Relaxed crystal structures

NiCN2 (P63/mmc), relaxed in r2SCAN:
{"group": "P6_3/mmc", "cell": {"a": 3.13, "c": 9.236}, "sites": [["Ni", "2a", 0, 0, 0], ["C", "2c", "1/3", "2/3", 0.25], ["N", "4f", "1/3", "2/3", 0.1172]]}

LiN3 (C2/m), relaxed in r2SCAN:
{"group": "C2/m", "cell": {"a": 5.54, "b": 3.295, "c": 4.849, "beta": 105.01}, "sites": [["Li", "2a", 0, 0, 0], ["N", "2d", 0, 0.5, 0.5], ["N", "4i", 0.1151, 0.5, 0.7394]]}

Al2(CN2)3 (C2/m), relaxed in r2SCAN:
{"group": "C2/m", "cell": {"a": 5.412, "b": 9.383, "c": 4.936, "beta": 111.59}, "sites": [["Al", "4g", 0, 0.3359, 0], ["C", "2d", 0.5, 0, 0.5], ["C", "4h", 0, 0.185, 0.5], ["N", "4i", 0.4706, 0, 0.2435], ["N", "8j", 0.8876, 0.1898, 0.236]]}

LiCo(CN2)2 (P-3m1), no spin, relaxed in r2SCAN:
{"group": "P-3m1", "cell": {"a": 3.038, "c": 9.4}, "sites": [["Co", "1a", 0, 0, 0], ["Li", "1b", 0, 0, 0.5], ["N", "2d", "1/3", "2/3", 0.1014], ["C", "2d", "1/3", "2/3", 0.238], ["N", "2d", "1/3", "2/3", 0.363]]}

LiCo(CN2)2 (Pnnm), relaxed in r2SCAN:
{"group": "Pnnm", "cell": {"a": 9.11, "b": 5.392, "c": 3.029}, "sites": [["Co", "2a", 0, 0, 0], ["Li", "2d", 0, 0.5, 0.5], ["N", "4g", 0.1219, 0.2982, 0], ["C", "4g", 0.2535, 0.3249, 0], ["N", "4g", 0.388, 0.3593, 0]]}

LiAl(CN2)2 (Pnnm), relaxed in r2SCAN:
{"group": "Pnnm", "cell": {"a": 9.135, "b": 5.568, "c": 3.09}, "sites": [["Al", "2a", 0, 0, 0], ["Li", "2d", 0, 0.5, 0.5], ["N", "4g", 0.1198, 0.2978, 0], ["C", "4g", 0.2503, 0.3281, 0], ["N", "4g", 0.3842, 0.3622, 0]]}

LiAl(CN2)2 (R-3m), relaxed in r2SCAN:
{"group": "R-3m", "cell": {"a": 3.081, "c": 28.44}, "sites": [["Al", "3a", 0, 0, 0], ["Li", "3b", 0, 0, 0.5], ["N", "6c", 0, 0, 0.298], ["C", "6c", 0, 0, 0.2524], ["N", "6c", 0, 0, 0.2113]]}

LiAl(CN2)2 (C2/m), relaxed in r2SCAN:
{"group": "C2/m", "cell": {"a": 9.456, "b": 3.094, "c": 5.501, "beta": 103.45}, "sites": [["Al", "2a", 0, 0, 0], ["Li", "2d", 0, 0.5, 0.5], ["N", "4i", 0.1229, 0, 0.7482], ["C", "4i", 0.2527, 0, 0.7755], ["N", "4i", 0.3872, 0, 0.8073]]}

LiAl(CN2)2 (C2/m), relaxed in HSE06:
{"group": "C2/m", "cell": {"a": 9.437, "b": 3.098, "c": 5.53, "beta": 103.37}, "sites": [["Al", "2a", 0, 0, 0], ["Li", "2d", 0, 0.5, 0.5], ["N", "4i", 0.1236, 0, 0.7495], ["C", "4i", 0.2531, 0, 0.777], ["N", "4i", 0.3875, 0, 0.8087]]}

LiAl(CN2)2 (Pnnm), relaxed in PBEsol:
{"group": "Pnnm", "cell": {"a": 9.145, "b": 5.57, "c": 3.084}, "sites": [["Al", "2a", 0, 0, 0], ["Li", "2d", 0, 0.5, 0.5], ["N", "4g", 0.1184, 0.2983, 0], ["C", "4g", 0.2495, 0.3289, 0], ["N", "4g", 0.3838, 0.3636, 0]]}

LiAl(CN2)2 (C2/m), relaxed in PBEsol:
{"group": "C2/m", "cell": {"a": 9.493, "b": 3.09, "c": 5.484, "beta": 104.35}, "sites": [["Al", "2a", 0, 0, 0], ["Li", "2d", 0, 0.5, 0.5], ["N", "4i", 0.1227, 0, 0.7516], ["C", "4i", 0.2527, 0, 0.7759], ["N", "4i", 0.3872, 0, 0.8032]]}
